Relaxed structures: Fm-3m Pt(110) on I4mm BaSrTi2O6(100) [perovskite (110)]

4 cells of Pt(110) on 1 of BaSrTi2O6(100), with [1-10] along [010]; the film is strained by +0.7% and +0.2% in the plane and −0.4% along its normal. The learned potential PET-MAD placed the film on the substrate, for up to three pairs of terminations. DFT then relaxed up to 6 Å on each side of the interface, with the rest of the substrate held and the rest of the film rigid, and the same atoms of each slab alone.

The interface (Ba7O42Pt36Sr7Ti14), relaxed in r2SCAN+rVV10:
106
Lattice="5.5771 0 0 0 7.928 0 0 0 44.8" pbc="T T F"
O 1.207 2.054 6.598
O 4.337 5.779 6.598
Ba 5.574 7.88 7.52
O 2.77 7.865 7.643
Ti 2.512 1.963 7.759
O 2.804 3.895 7.757
Sr 5.548 3.917 7.769
Ti 3.041 5.895 7.766
O 4.341 1.905 8.973
O 1.213 5.858 8.952
O 1.497 1.866 9.248
O 4.062 5.955 9.253
Ti 5.515 1.982 10.483
Ba 2.774 3.931 10.524
O 5.566 3.871 10.479
Ti 0.052 5.98 10.48
O 0.016 7.843 10.491
Sr 2.796 7.917 10.515
O 1.398 1.908 11.886
O 4.179 1.908 11.886
O 1.391 5.872 11.893
O 4.186 5.872 11.893
Ti 2.788 1.984 13.284
O 2.788 3.88 13.284
Sr 0 3.954 13.284
Ti 2.788 5.948 13.284
O 2.788 7.844 13.284
Ba 0 7.895 13.284
O 1.398 1.908 14.682
O 4.179 1.908 14.682
O 1.391 5.872 14.674
O 4.186 5.872 14.674
Ti 0 1.984 16.072
O 0 3.88 16.072
Ba 2.788 3.931 16.072
Ti 0 5.948 16.072
O 0 7.844 16.072
Sr 2.788 7.918 16.072
O 1.398 1.908 17.463
O 4.179 1.908 17.463
O 1.391 5.872 17.47
O 4.186 5.872 17.47
Ti 2.788 1.984 18.861
O 2.788 3.88 18.861
Sr 0 3.954 18.861
Ti 2.788 5.948 18.861
O 2.788 7.844 18.861
Ba 0 7.895 18.861
O 4.206 1.922 20.201
O 1.363 5.861 20.195
O 1.429 1.883 20.317
O 4.159 5.891 20.313
O 0.016 3.866 21.646
Ba 2.803 3.93 21.602
Sr 2.784 7.923 21.605
Ti 0.029 1.994 21.666
Ti 5.56 5.979 21.663
O 5.562 7.836 21.664
O 4.027 1.869 22.865
O 1.58 5.95 22.853
O 1.206 1.914 23.199
O 4.411 5.819 23.219
Ti 2.912 1.996 24.315
O 2.776 3.877 24.322
Ti 2.703 5.946 24.294
O 2.822 7.839 24.365
Sr 0.033 3.914 24.519
Ba 0.016 7.876 24.686
O 4.344 2.037 25.454
O 1.292 5.77 25.453
Pt 1.474 1.925 27.323
Pt 4.192 5.875 27.339
Pt 4.224 1.924 27.433
Pt 1.44 5.879 27.43
Pt 0.045 3.899 28.59
Pt 2.831 3.901 28.63
Pt 0.045 7.866 28.588
Pt 2.832 7.866 28.615
Pt 4.228 1.917 30.03
Pt 1.438 5.886 30.03
Pt 1.433 1.918 30.063
Pt 4.232 5.884 30.07
Pt 0.045 3.901 31.422
Pt 2.832 3.9 31.432
Pt 0.044 7.866 31.422
Pt 2.832 7.866 31.428
Pt 1.438 1.92 32.815
Pt 4.226 1.92 32.815
Pt 1.438 5.884 32.815
Pt 4.226 5.884 32.815
Pt 0.046 3.903 34.17
Pt 2.834 3.903 34.17
Pt 0.046 7.867 34.17
Pt 2.834 7.867 34.17
Pt 1.442 1.922 35.543
Pt 4.231 1.922 35.543
Pt 1.442 5.886 35.543
Pt 4.231 5.886 35.543
Pt 0.052 3.903 37.046
Pt 2.84 3.903 37.046
Pt 0.052 7.867 37.046
Pt 2.84 7.867 37.046
Pt 1.449 1.922 38.204
Pt 4.238 1.922 38.204
Pt 1.449 5.886 38.204
Pt 4.238 5.886 38.204

The strained slab of Fm-3m Pt(110) alone (Pt36), relaxed in r2SCAN+rVV10:
36
Lattice="5.5771 0 0 0 7.928 0 0 0 24" pbc="T T F"
Pt 1.474 1.925 6.638
Pt 4.263 1.925 6.638
Pt 1.474 5.889 6.639
Pt 4.263 5.889 6.639
Pt 0.071 3.906 7.79
Pt 2.86 3.906 7.79
Pt 0.072 7.87 7.79
Pt 2.86 7.87 7.79
Pt 1.448 1.922 9.29
Pt 4.237 1.922 9.29
Pt 1.448 5.886 9.29
Pt 4.236 5.886 9.29
Pt 0.048 3.903 10.625
Pt 2.837 3.903 10.625
Pt 0.048 7.867 10.625
Pt 2.837 7.867 10.625
Pt 1.441 1.92 12.008
Pt 4.23 1.92 12.008
Pt 1.441 5.884 12.008
Pt 4.23 5.884 12.008
Pt 0.049 3.903 13.363
Pt 2.838 3.903 13.363
Pt 0.049 7.867 13.363
Pt 2.838 7.867 13.363
Pt 1.446 1.923 14.735
Pt 4.234 1.923 14.735
Pt 1.446 5.886 14.735
Pt 4.234 5.886 14.735
Pt 0.055 3.904 16.238
Pt 2.844 3.904 16.238
Pt 0.055 7.868 16.238
Pt 2.844 7.868 16.238
Pt 1.453 1.922 17.396
Pt 4.242 1.922 17.396
Pt 1.453 5.886 17.396
Pt 4.242 5.886 17.396
